Relaxed structures from a DFT study of an interstitial O2 molecule in amorphous Ga-Zn oxide (Ga:Zn = 5:1)

They can include metastable forms and reference structures, such as a clean host or a free molecule. Learned potentials proposed many of the starting structures, and made any amorphous part.

A periodic cell (Ga60O104Zn12, net moment 2 μB), relaxed in r2SCAN:
176
Lattice="12.8299 0 0 0 12.8299 0 0 0 12.8299" pbc="T T T"
O 10.038 12.329 0.002
Ga 5.469 3.684 0.106
Ga 1.139 7.611 0.082
O 9.496 8.527 0.062
O 10.085 4.674 0.151
O 12.145 6.646 0.269
O 0.113 4.048 0.396
Ga 5.515 6.974 0.402
O 3.097 3.325 0.573
Ga 11.186 8.222 0.558
O 3.749 0.708 0.685
O 0.075 11.677 0.677
Ga 0.254 2.257 0.804
O 4.802 5.274 0.813
Ga 8.537 4.088 0.942
O 11.411 1.527 0.954
O 4.125 7.998 0.962
Ga 7.167 1.294 1.132
Ga 2.973 5.105 1.137
Ga 3.772 11.815 1.083
O 5.534 11.162 1.188
O 8.806 2.271 1.32
Ga 11.635 5.072 1.264
Ga 8.819 11.423 1.253
O 5.832 2.51 1.46
Ga 8.386 8.298 1.477
O 2.793 10.327 1.521
Ga 11.514 12.555 1.473
O 6.826 7.289 1.621
Ga 3.197 1.947 1.822
Zn 0.829 10.035 1.781
O 1.495 7.999 1.941
O 7.593 12.638 2.111
O 1.374 1.711 2.219
O 7.983 9.972 2.189
O 11.244 8.744 2.353
O 10.305 11.488 2.434
O 7.796 4.541 2.495
O 9.107 6.939 2.577
Zn 3.509 8.74 2.625
Zn 10.254 2.187 2.664
O 11.134 3.881 2.705
O 2.221 5.208 2.811
Ga 6.534 11.03 2.828
O 12.122 6.141 2.919
Ga 7.325 6.221 3.14
Ga 1.078 6.673 3.142
Zn 6.211 3.477 3.162
O 12.043 0.501 3.297
O 3.807 2.568 3.416
Ga 10.611 7.425 3.488
O 12.788 10.466 3.491
O 4.427 12.449 3.471
O 5.321 9.832 3.723
Ga 10.936 10.239 3.654
Ga 0.902 0.964 3.901
O 5.825 5.196 3.887
O 6.393 1.789 4.146
O 9.482 1.132 4.184
Zn 2.371 3.81 4.184
O 2.732 9.767 4.235
Ga 11.501 4.796 4.285
Ga 4.649 1.209 4.366
O 4.163 7.415 4.439
Ga 7.755 0.633 4.526
O 7.159 11.711 4.536
O 7.223 7.424 4.601
O 10.004 8.907 4.588
Ga 4.102 11.021 4.567
Ga 10.995 0.301 4.815
Ga 1.156 10.71 4.784
O 1.823 12.423 4.765
O 1.263 2.436 4.93
O 1.301 7.176 4.861
O 10.589 6.274 4.973
Ga 5.699 8.52 5.049
O 8.209 3.562 5.129
Ga 4.675 5.771 5.133
O 8.299 4.767 5.155
O 0.253 4.751 5.392
O 10.886 11.387 5.357
O 10.827 3.457 5.466
Ga 2.678 8.305 5.547
Ga 8.511 8.433 5.575
O 3.53 4.429 5.679
O 12.287 0.965 5.955
Ga 12.621 2.929 5.954
O 3.982 1.444 6.102
O 7.028 9.425 6.059
O 1.258 9.671 6.276
O 4.176 11.473 6.342
Ga 7.198 11.364 6.405
O 7.483 0.476 6.463
Ga 1.088 5.99 6.533
O 4.373 8.856 6.472
Zn 2.724 12.799 6.592
Ga 10.81 6.733 6.714
Ga 4.264 3.124 6.754
O 5.345 6.156 6.916
O 6.152 3.326 7.019
O 2.523 7.11 7.025
O 9.402 7.832 7.095
O 12.547 7.214 7.232
O 8.791 10.716 7.204
Ga 10.516 11.236 7.182
Ga 10.266 3.696 7.268
Ga 7.332 1.935 7.542
Ga 0.2 8.954 7.557
O 11.928 2.765 7.707
Ga 6.611 5.053 7.705
O 8.336 5.408 7.658
Ga 12.517 0.693 7.837
Ga 4.61 10.254 7.824
O 1.209 12.335 7.762
O 9.041 2.496 7.932
O 10.871 5.321 7.903
Ga 4.164 7.281 7.904
O 1.227 4.718 8.002
O 11.491 9.889 8.038
O 6.356 10.887 8.093
O 10.893 12.739 8.178
Ga 7.779 9.696 8.476
O 3.849 3.384 8.553
Ga 8.931 6.754 8.817
O 7.426 7.937 9.008
O 4.556 8.721 9.002
O 1.259 9.236 9.025
Ga 1.663 11.016 9.009
O 3.499 11.296 9.041
O 6.452 1.652 9.221
Zn 0.107 3.407 9.24
Ga 2.647 4.766 9.152
Zn 9.902 1.274 9.281
Zn 12.035 6.236 9.36
O 3.536 6.316 9.427
O 0.196 1.443 9.484
O 6.273 4.649 9.524
O 10.551 7.518 9.538
Ga 10.634 9.315 9.641
Ga 5.323 3.076 9.654
O 8.949 10.018 9.862
Zn 2.218 7.725 10.028
O 8.767 12.747 10.119
Zn 5.904 8.167 10.286
O 8.96 5.484 10.399
O 3.047 0.93 10.505
O 0.733 6.535 10.455
Ga 7.115 0.534 10.586
O 11.953 4.526 10.554
Ga 3.997 12.168 10.611
Ga 1.188 0.608 10.714
O 1.928 3.853 10.653
O 0.944 11.614 10.656
O 9.98 2.472 10.855
O 5.814 12.106 10.914
Ga 7.238 5.336 10.973
O 11.123 10.537 10.97
Ga 10.216 4.268 11.126
Ga 9.369 11.335 11.204
O 4.716 3 11.375
O 6.206 6.716 11.542
Ga 0.7 5.042 11.63
Ga 2.888 2.502 11.678
O 2.255 8.585 11.75
O 5.441 9.268 11.825
Ga 12.682 10.769 11.919
O 3.557 11.199 12.086
O 7.484 1.252 12.185
O 1.228 1.65 12.201
Ga 6.187 10.852 12.298
Zn 9.647 1.429 12.432
O 7.213 4.202 12.426
O 7.99 10.941 12.417
Ga 3.662 9.366 12.566
O 1.982 5.949 12.718
O 12.731 9.136 12.797

A periodic cell (Ga60O104Zn12, net moment 2 μB), relaxed in HSE06:
176
Lattice="12.8299 0 0 0 12.8299 0 0 0 12.8299" pbc="T T T"
O 10.032 12.325 0.003
Ga 5.466 3.68 0.104
Ga 1.138 7.603 0.09
O 9.502 8.515 0.082
O 10.082 4.672 0.156
O 12.144 6.645 0.28
O 0.1 4.04 0.388
Ga 5.514 6.961 0.407
O 3.09 3.312 0.57
Ga 11.192 8.218 0.571
O 3.743 0.694 0.698
O 0.06 11.672 0.668
Ga 0.248 2.25 0.793
O 4.787 5.267 0.801
Ga 8.532 4.092 0.944
O 11.412 1.516 0.957
O 4.145 8.01 0.954
Ga 7.173 1.299 1.133
Ga 2.962 5.089 1.131
Ga 3.773 11.802 1.072
O 5.533 11.161 1.187
O 8.805 2.279 1.322
Ga 11.636 5.066 1.267
Ga 8.813 11.422 1.251
O 5.842 2.514 1.455
Ga 8.383 8.299 1.485
O 2.787 10.327 1.513
Ga 11.506 12.547 1.469
O 6.831 7.279 1.616
Ga 3.179 1.935 1.816
Zn 0.825 10.035 1.774
O 1.503 7.984 1.941
O 7.588 12.633 2.094
O 1.362 1.697 2.206
O 7.973 9.975 2.182
O 11.251 8.735 2.362
O 10.304 11.475 2.425
O 7.798 4.552 2.495
O 9.099 6.952 2.594
Zn 3.499 8.745 2.611
Zn 10.257 2.189 2.665
O 11.136 3.886 2.71
O 2.218 5.197 2.802
Ga 6.534 11.039 2.829
O 12.127 6.136 2.917
Ga 7.32 6.229 3.142
Ga 1.08 6.661 3.141
Zn 6.216 3.483 3.157
O 12.036 0.497 3.296
O 3.799 2.549 3.404
Ga 10.61 7.424 3.493
O 12.788 10.464 3.488
O 4.428 12.448 3.491
O 5.329 9.841 3.729
Ga 10.938 10.236 3.651
Ga 0.894 0.957 3.889
O 5.836 5.199 3.897
O 9.482 1.128 4.192
O 6.393 1.796 4.152
Zn 2.389 3.801 4.186
O 2.739 9.767 4.236
Ga 11.515 4.8 4.287
Ga 4.652 1.211 4.364
O 4.172 7.413 4.447
Ga 7.754 0.649 4.549
O 7.155 11.732 4.537
O 7.217 7.428 4.606
O 9.998 8.911 4.58
Ga 4.11 11.017 4.574
Ga 10.996 0.299 4.815
Ga 1.161 10.704 4.773
O 1.807 12.421 4.76
O 1.25 2.433 4.906
O 1.315 7.164 4.854
O 10.616 6.28 4.974
Ga 5.701 8.528 5.049
O 8.205 3.584 5.141
Ga 4.687 5.775 5.141
O 8.347 4.765 5.153
O 0.261 4.747 5.395
O 10.882 11.389 5.355
O 10.843 3.457 5.466
Ga 2.683 8.299 5.537
Ga 8.51 8.434 5.57
O 3.557 4.417 5.672
Ga 12.629 2.924 5.944
O 12.284 0.964 5.956
O 7.038 9.437 6.044
O 3.983 1.452 6.097
O 1.244 9.658 6.255
O 4.163 11.465 6.346
Ga 7.204 11.368 6.398
O 7.48 0.487 6.473
Ga 1.081 5.996 6.534
O 4.375 8.859 6.464
Zn 2.722 12.798 6.579
Ga 10.802 6.729 6.719
Ga 4.276 3.122 6.761
O 5.334 6.152 6.929
O 6.158 3.329 7.046
O 2.522 7.111 7.015
O 9.401 7.833 7.083
O 12.54 7.216 7.229
O 8.792 10.731 7.205
Ga 10.519 11.236 7.178
Ga 10.3 3.676 7.268
Ga 0.198 8.954 7.545
Ga 7.341 1.941 7.558
O 11.953 2.761 7.699
Ga 6.599 5.06 7.729
O 8.309 5.444 7.681
Ga 12.524 0.686 7.833
Ga 4.613 10.252 7.82
O 1.214 12.333 7.767
O 9.053 2.501 7.93
O 10.862 5.311 7.893
Ga 4.153 7.284 7.899
O 1.233 4.725 8.003
O 11.491 9.89 8.034
O 6.357 10.889 8.077
O 10.9 12.738 8.171
Ga 7.784 9.718 8.475
O 3.857 3.389 8.555
Ga 8.916 6.773 8.823
O 7.436 7.971 9.02
O 4.567 8.718 8.984
O 1.259 9.242 9.008
Ga 1.668 11.017 9.012
O 3.502 11.288 9.05
Ga 2.648 4.767 9.149
O 6.463 1.662 9.235
Zn 0.119 3.402 9.243
Zn 9.903 1.272 9.286
Zn 12.012 6.231 9.37
O 3.517 6.324 9.418
O 0.205 1.436 9.476
O 6.267 4.652 9.543
O 10.539 7.527 9.525
Ga 10.633 9.323 9.632
Ga 5.325 3.079 9.66
O 8.96 10.04 9.851
Zn 2.19 7.72 10.032
O 8.768 12.754 10.135
Zn 5.905 8.172 10.287
O 8.958 5.49 10.414
O 3.045 0.923 10.514
O 0.711 6.533 10.465
Ga 7.116 0.537 10.597
O 1.927 3.856 10.649
O 11.946 4.521 10.551
Ga 3.999 12.164 10.613
Ga 1.189 0.603 10.711
O 0.938 11.613 10.655
O 9.985 2.476 10.861
O 5.813 12.117 10.925
Ga 7.239 5.342 10.984
O 11.123 10.528 10.972
Ga 10.212 4.269 11.132
Ga 9.371 11.336 11.207
O 4.71 2.999 11.376
O 6.207 6.721 11.549
Ga 0.691 5.039 11.628
Ga 2.881 2.504 11.671
O 2.256 8.568 11.758
O 5.437 9.287 11.808
Ga 12.678 10.763 11.917
O 3.555 11.191 12.081
O 7.484 1.258 12.19
O 1.223 1.651 12.191
Ga 6.19 10.855 12.301
Zn 9.644 1.429 12.434
O 7.207 4.21 12.434
O 7.991 10.938 12.414
Ga 3.667 9.36 12.553
O 1.967 5.937 12.724
O 12.732 9.133 12.803

A periodic cell (Ga60O104Zn12, charge -1, net moment 1 μB), relaxed in r2SCAN:
176
Lattice="12.8299 0 0 0 12.8299 0 0 0 12.8299" pbc="T T T"
Ga 5.454 3.64 0.062
O 9.521 8.531 0.077
O 10.081 4.649 0.205
O 12.127 6.581 0.326
O 0.091 4.017 0.432
Ga 5.534 6.948 0.373
O 3.112 3.3 0.539
Ga 11.196 8.168 0.59
O 3.785 0.693 0.67
O 4.808 5.252 0.731
O 0.077 11.632 0.676
Ga 0.245 2.224 0.819
O 4.161 7.989 0.941
O 11.403 1.495 0.955
Ga 8.502 4.074 0.951
Ga 7.177 1.284 1.145
Ga 3.005 5.087 1.129
Ga 3.795 11.798 1.076
O 5.556 11.154 1.179
Ga 8.832 11.39 1.224
O 8.809 2.264 1.335
Ga 11.625 5.028 1.343
O 5.864 2.522 1.455
Ga 8.401 8.283 1.481
O 2.815 10.304 1.495
Ga 11.523 12.52 1.484
O 6.858 7.253 1.578
Ga 3.188 1.923 1.797
Zn 0.849 9.973 1.769
O 1.502 7.976 1.869
O 7.616 12.614 2.087
O 1.378 1.629 2.186
O 7.988 9.957 2.186
O 11.271 8.687 2.381
O 10.314 11.425 2.407
O 7.845 4.517 2.553
O 9.109 6.934 2.592
Zn 3.525 8.714 2.605
Zn 10.234 2.176 2.687
O 11.177 3.826 2.797
O 2.242 5.23 2.79
Ga 6.565 11.057 2.824
O 12.13 6.099 2.977
Ga 7.309 6.197 3.125
Ga 1.078 6.688 3.106
Zn 6.234 3.51 3.195
O 12.027 0.459 3.284
O 3.809 2.572 3.376
Ga 10.63 7.352 3.512
O 12.807 10.441 3.473
O 4.45 12.466 3.465
O 5.635 5.286 3.611
O 5.358 9.862 3.714
Ga 10.953 10.202 3.653
Ga 0.871 0.956 3.9
O 9.485 1.149 4.22
O 6.398 1.839 4.196
Zn 2.373 3.833 4.152
O 2.762 9.808 4.201
Ga 4.646 1.234 4.349
Ga 11.546 4.714 4.397
O 4.164 7.464 4.386
O 7.171 11.759 4.541
Ga 7.76 0.691 4.606
O 7.214 7.381 4.599
O 10.049 8.851 4.611
Ga 4.141 11.04 4.572
Ga 11.005 0.317 4.842
O 1.253 2.463 4.817
O 1.312 7.269 4.801
Ga 1.179 10.726 4.752
O 1.824 12.438 4.777
Ga 4.666 5.79 5.036
O 10.539 6.179 4.999
Ga 5.722 8.533 5.019
O 10.879 11.374 5.32
O 0.377 4.774 5.378
O 8.535 3.894 5.468
O 7.44 4.624 5.455
Ga 2.722 8.353 5.506
O 3.565 4.428 5.641
Ga 8.528 8.387 5.556
O 11.009 3.433 5.724
O 12.3 0.963 5.94
O 7.075 9.423 6.005
O 3.948 1.446 6.074
Ga 12.794 2.932 6.075
O 1.315 9.734 6.275
O 4.199 11.49 6.35
O 4.419 8.888 6.422
Ga 7.235 11.344 6.394
O 7.502 0.457 6.513
Ga 1.087 6.102 6.475
Zn 2.724 12.794 6.603
Ga 4.228 3.112 6.745
Ga 10.826 6.738 6.72
O 5.381 6.149 6.833
O 2.595 7.128 6.936
Ga 9.736 4.005 7.087
O 12.536 7.321 7.1
O 9.381 7.79 7.095
O 6.09 3.216 7.159
O 8.822 10.703 7.2
Ga 10.533 11.268 7.155
Ga 6.694 5.01 7.49
Ga 0.207 9.021 7.513
Ga 7.371 1.883 7.633
O 0.43 2.468 7.769
O 8.43 5.345 7.778
O 10.936 5.263 7.836
Ga 4.648 10.23 7.805
Ga 12.636 0.673 7.86
Ga 4.189 7.219 7.884
O 1.283 12.325 7.867
O 9.072 2.498 7.981
O 11.513 9.937 8.032
O 1.049 5.14 8.135
O 6.396 10.845 8.08
O 10.91 12.811 8.055
O 3.763 3.411 8.526
Ga 7.83 9.667 8.465
Ga 9.008 6.761 8.893
O 4.615 8.665 8.945
O 7.48 7.909 9.013
O 1.275 9.188 8.997
Ga 2.535 4.758 9.108
Ga 1.725 10.955 9.059
O 3.555 11.235 9.065
Zn 12.231 6.09 9.22
Zn 10.016 1.27 9.32
O 6.442 1.648 9.272
O 6.305 4.686 9.42
O 3.49 6.287 9.399
Zn 0.036 3.111 9.516
O 10.676 7.485 9.476
Ga 5.321 3.14 9.559
Ga 10.691 9.286 9.627
O 12.541 1.161 9.808
O 8.996 9.983 9.852
Zn 2.188 7.67 10.017
O 8.797 12.747 10.105
Zn 5.933 8.154 10.266
O 2.944 0.895 10.473
O 8.979 5.532 10.466
Ga 7.144 0.537 10.602
O 1.832 3.813 10.614
O 11.954 4.472 10.558
Ga 3.996 12.185 10.608
O 0.638 6.629 10.654
O 1.023 11.511 10.718
Ga 1.083 0.522 10.788
O 9.936 2.501 10.886
Ga 7.221 5.309 10.921
O 11.149 10.531 10.945
O 5.817 12.129 10.912
Ga 10.21 4.285 11.167
Ga 9.391 11.324 11.182
O 4.692 3.008 11.297
O 6.208 6.699 11.508
Ga 2.868 2.486 11.629
Ga 0.652 5.03 11.68
O 2.287 8.579 11.716
O 5.459 9.267 11.79
Ga 12.683 10.713 11.928
O 3.597 11.193 12.08
O 7.513 1.23 12.205
O 1.229 1.643 12.213
Ga 6.188 10.855 12.279
Zn 9.671 1.418 12.447
O 7.207 4.188 12.401
O 7.997 10.922 12.385
Ga 3.683 9.353 12.55
O 1.996 5.901 12.712
Ga 1.128 7.565 12.804
O 12.721 9.075 12.775
O 10.05 12.303 12.816

A periodic cell (Ga60O104Zn12, charge -1, net moment 1 μB), relaxed in HSE06:
176
Lattice="12.8299 0 0 0 12.8299 0 0 0 12.8299" pbc="T T T"
Ga 5.454 3.639 0.063
O 9.529 8.508 0.085
O 10.08 4.651 0.205
O 12.133 6.579 0.332
O 0.081 4.01 0.426
Ga 5.534 6.935 0.377
O 3.108 3.288 0.539
Ga 11.204 8.163 0.595
O 3.78 0.676 0.692
O 4.793 5.248 0.723
O 0.062 11.628 0.668
Ga 0.24 2.22 0.812
Ga 8.501 4.078 0.949
O 4.183 8.003 0.935
O 11.404 1.487 0.957
Ga 7.185 1.29 1.143
Ga 2.992 5.069 1.124
Ga 3.8 11.783 1.073
O 5.558 11.148 1.18
Ga 8.829 11.392 1.221
O 8.81 2.272 1.334
Ga 11.626 5.024 1.344
O 5.875 2.527 1.451
Ga 8.403 8.283 1.481
O 2.81 10.303 1.493
Ga 11.517 12.516 1.481
O 6.867 7.244 1.567
Ga 3.167 1.91 1.795
Zn 0.847 9.976 1.765
O 1.511 7.963 1.876
O 7.611 12.61 2.07
O 1.362 1.624 2.181
O 7.986 9.959 2.174
O 11.274 8.685 2.381
O 10.315 11.417 2.4
O 7.851 4.53 2.548
O 9.103 6.948 2.604
Zn 3.516 8.715 2.595
Zn 10.233 2.182 2.691
O 11.173 3.836 2.802
O 2.236 5.217 2.783
Ga 6.572 11.058 2.824
O 12.131 6.1 2.972
Ga 7.308 6.206 3.122
Ga 1.079 6.674 3.109
Zn 6.252 3.514 3.192
O 12.017 0.457 3.283
O 3.796 2.552 3.369
Ga 10.63 7.356 3.51
O 12.809 10.437 3.473
O 4.449 12.463 3.488
O 5.651 5.288 3.621
Ga 10.957 10.203 3.65
O 5.371 9.87 3.723
Ga 0.857 0.959 3.898
O 9.48 1.146 4.225
O 6.396 1.841 4.2
Zn 2.385 3.822 4.158
O 2.772 9.811 4.204
Ga 4.646 1.236 4.348
Ga 11.548 4.721 4.4
O 4.177 7.462 4.391
O 7.175 11.772 4.541
Ga 7.757 0.701 4.621
O 7.211 7.386 4.598
O 10.047 8.856 4.601
Ga 4.154 11.034 4.582
Ga 1.187 10.723 4.742
Ga 11.002 0.315 4.84
O 1.221 2.474 4.8
O 1.328 7.259 4.797
O 1.802 12.443 4.775
Ga 4.681 5.793 5.042
O 10.558 6.193 4.996
Ga 5.728 8.54 5.019
O 10.877 11.377 5.321
O 0.371 4.78 5.384
O 8.528 3.916 5.479
O 7.434 4.607 5.481
Ga 2.731 8.35 5.499
Ga 8.531 8.386 5.544
O 3.589 4.422 5.633
O 11.004 3.451 5.731
O 12.285 0.97 5.942
O 7.089 9.431 5.994
O 3.945 1.457 6.07
Ga 12.78 2.936 6.075
O 1.306 9.725 6.257
O 4.424 8.895 6.411
Ga 7.246 11.344 6.388
O 4.19 11.485 6.356
O 7.493 0.462 6.518
Ga 1.085 6.11 6.473
Zn 2.722 12.794 6.591
Ga 10.828 6.747 6.718
Ga 4.229 3.113 6.752
O 5.38 6.144 6.844
O 2.602 7.128 6.926
Ga 9.729 4.011 7.09
O 12.536 7.328 7.093
O 9.376 7.786 7.081
O 6.084 3.216 7.183
O 8.828 10.714 7.199
Ga 10.54 11.271 7.155
Ga 6.686 5.008 7.513
Ga 0.209 9.026 7.505
Ga 7.362 1.882 7.643
O 0.407 2.474 7.766
O 8.419 5.346 7.788
O 10.917 5.276 7.833
Ga 4.654 10.227 7.801
Ga 12.641 0.675 7.86
Ga 4.184 7.217 7.882
O 1.286 12.327 7.87
O 9.061 2.502 7.976
O 11.515 9.937 8.029
O 1.054 5.146 8.127
O 6.403 10.838 8.064
O 10.919 12.809 8.058
O 3.763 3.42 8.53
Ga 7.839 9.673 8.455
Ga 9.01 6.761 8.891
O 4.634 8.659 8.926
O 7.5 7.924 9.019
O 1.28 9.2 8.982
Ga 2.53 4.765 9.109
Ga 1.729 10.962 9.06
O 3.559 11.228 9.073
Zn 12.223 6.082 9.218
Zn 9.999 1.269 9.312
O 6.442 1.652 9.284
O 6.303 4.683 9.435
O 3.477 6.294 9.392
Zn 0.046 3.098 9.529
O 10.668 7.493 9.463
Ga 5.318 3.141 9.565
Ga 10.687 9.29 9.619
O 12.569 1.155 9.806
O 9.003 10 9.838
Zn 2.168 7.671 10.021
O 8.793 12.752 10.12
Zn 5.942 8.155 10.264
O 2.951 0.885 10.49
O 8.977 5.528 10.467
Ga 7.141 0.539 10.611
O 1.831 3.815 10.612
O 11.951 4.468 10.559
O 0.631 6.617 10.648
Ga 4.001 12.176 10.613
O 1.02 11.506 10.72
Ga 1.095 0.512 10.796
O 9.947 2.503 10.886
Ga 7.223 5.314 10.928
O 11.146 10.517 10.949
O 5.818 12.134 10.926
Ga 10.21 4.285 11.17
Ga 9.392 11.322 11.182
O 4.687 3.012 11.301
O 6.208 6.699 11.512
Ga 2.864 2.49 11.626
Ga 0.643 5.032 11.679
O 2.293 8.559 11.728
O 5.458 9.281 11.772
Ga 12.678 10.705 11.927
O 3.599 11.184 12.081
O 7.512 1.237 12.206
O 1.23 1.643 12.211
Ga 6.195 10.853 12.283
Zn 9.671 1.418 12.445
O 7.203 4.197 12.407
O 8.001 10.916 12.382
Ga 3.692 9.346 12.538
O 1.983 5.891 12.718
Ga 1.135 7.561 12.824
O 12.728 9.072 12.782
O 10.045 12.3 12.815

A periodic cell (Ga60O104Zn12, charge -2), relaxed in r2SCAN:
176
Lattice="12.8299 0 0 0 12.8299 0 0 0 12.8299" pbc="T T T"
Ga 5.448 3.629 0.05
O 10.057 12.284 0.008
O 9.531 8.541 0.066
O 10.055 4.671 0.209
O 12.12 6.574 0.323
O 0.076 4.013 0.425
Ga 5.54 6.945 0.368
O 3.13 3.301 0.504
Ga 11.201 8.165 0.585
O 3.865 0.692 0.68
O 4.799 5.264 0.7
O 0.073 11.625 0.668
Ga 0.242 2.216 0.785
O 4.187 8.023 0.918
O 11.405 1.488 0.965
Ga 8.477 4.075 0.956
Ga 3.006 5.082 1.112
Ga 3.812 11.799 1.093
Ga 7.135 1.307 1.185
O 5.56 11.122 1.178
Ga 8.824 11.397 1.236
Ga 11.604 5.024 1.334
O 8.792 2.271 1.361
O 5.883 2.594 1.5
Ga 8.399 8.305 1.461
O 2.813 10.315 1.498
Ga 11.518 12.51 1.481
O 6.865 7.26 1.572
Ga 3.203 1.928 1.762
O 1.511 7.976 1.849
Zn 0.856 9.972 1.76
O 1.388 1.598 2.132
O 7.597 12.606 2.073
O 7.995 9.96 2.204
O 11.289 8.694 2.372
O 10.311 11.426 2.422
O 7.935 4.544 2.601
O 9.119 6.967 2.571
Zn 3.539 8.725 2.59
Zn 10.233 2.176 2.688
O 11.177 3.826 2.786
O 2.237 5.227 2.772
Ga 6.574 11.073 2.838
O 12.127 6.105 2.97
Ga 7.339 6.224 3.123
Ga 1.078 6.691 3.085
O 12.036 0.437 3.282
O 3.731 2.546 3.378
Zn 6.45 3.547 3.453
Ga 10.632 7.367 3.504
O 12.815 10.438 3.463
O 4.415 12.448 3.459
O 5.675 5.311 3.607
O 5.367 9.864 3.717
Ga 10.962 10.204 3.653
Ga 0.883 0.961 3.842
Zn 2.337 3.823 4.137
O 9.488 1.112 4.189
O 6.37 1.761 4.151
O 2.758 9.818 4.198
Ga 4.607 1.232 4.326
Ga 11.528 4.731 4.379
O 4.154 7.472 4.356
O 7.229 7.395 4.598
O 10.055 8.86 4.606
Ga 4.151 11.029 4.584
O 7.168 11.779 4.561
Ga 7.771 0.725 4.688
Ga 1.176 10.736 4.746
Ga 11.004 0.298 4.83
O 1.137 2.494 4.75
O 1.311 7.264 4.784
O 1.79 12.459 4.781
Ga 4.646 5.786 5
O 10.506 6.184 4.975
Ga 5.726 8.528 5.02
O 10.909 11.36 5.332
O 0.33 4.786 5.4
O 7.233 4.281 5.488
Ga 2.718 8.352 5.489
O 3.522 4.44 5.616
Ga 8.533 8.403 5.558
O 10.931 3.46 5.68
O 12.228 0.988 5.975
O 3.873 1.464 6.04
O 8.144 3.234 6.004
O 7.072 9.428 6.012
Ga 12.713 2.931 6.06
O 1.3 9.739 6.267
O 4.406 8.905 6.394
Ga 7.241 11.361 6.412
O 4.189 11.501 6.356
Ga 1.066 6.11 6.476
O 7.54 0.456 6.56
Zn 2.708 12.797 6.599
Ga 10.805 6.708 6.706
Ga 4.108 3.117 6.766
O 5.35 6.172 6.777
O 2.577 7.139 6.931
Ga 9.684 3.95 7.08
O 12.512 7.326 7.068
O 9.384 7.793 7.088
O 8.829 10.687 7.194
Ga 10.541 11.253 7.167
Ga 6.675 4.955 7.282
O 5.888 3.184 7.383
Ga 7.49 2.018 7.547
Ga 0.197 9.016 7.503
O 0.404 2.491 7.75
O 8.396 5.341 7.672
O 10.896 5.25 7.829
Ga 4.647 10.226 7.799
Ga 12.623 0.682 7.864
Ga 4.18 7.198 7.876
O 1.282 12.34 7.872
O 11.5 9.904 8.038
O 9.218 2.475 8.139
O 6.395 10.835 8.083
O 10.945 12.745 8.117
O 1.006 5.18 8.156
O 3.637 3.396 8.549
Ga 7.829 9.649 8.452
Ga 8.98 6.711 8.848
O 4.618 8.652 8.918
O 7.479 7.897 8.992
O 1.271 9.195 8.983
Ga 2.496 4.774 9.119
Ga 1.725 10.962 9.055
O 3.556 11.226 9.072
Zn 12.193 6.099 9.229
O 6.566 1.703 9.267
Zn 10.078 1.239 9.4
Ga 5.36 3.169 9.433
O 6.279 4.766 9.381
O 3.461 6.299 9.395
Zn 0.006 3.143 9.493
O 10.645 7.459 9.474
Ga 10.668 9.258 9.627
O 12.543 1.191 9.808
O 8.982 9.973 9.85
Zn 2.171 7.681 10.002
Zn 5.94 8.153 10.246
O 8.828 12.741 10.164
O 8.957 5.495 10.422
O 2.949 0.898 10.45
Ga 7.172 0.587 10.593
O 1.795 3.835 10.623
O 11.93 4.493 10.557
Ga 4.013 12.198 10.605
O 0.616 6.658 10.674
O 1.006 11.523 10.705
Ga 1.092 0.535 10.774
Ga 7.188 5.304 10.887
O 11.14 10.501 10.949
O 5.832 12.166 10.907
O 9.976 2.486 10.97
O 4.711 3.037 11.235
Ga 10.185 4.278 11.173
Ga 9.387 11.297 11.196
O 6.242 6.733 11.515
Ga 2.893 2.52 11.568
Ga 0.623 5.043 11.685
O 2.3 8.592 11.7
O 5.453 9.315 11.729
Ga 12.677 10.711 11.918
O 3.588 11.219 12.082
O 7.505 1.197 12.247
O 1.258 1.65 12.198
Ga 6.197 10.884 12.267
O 7.201 4.208 12.399
O 8.004 10.887 12.401
Zn 9.629 1.394 12.488
Ga 3.701 9.374 12.52
O 1.987 5.901 12.707
Ga 1.135 7.571 12.777
O 12.726 9.07 12.763
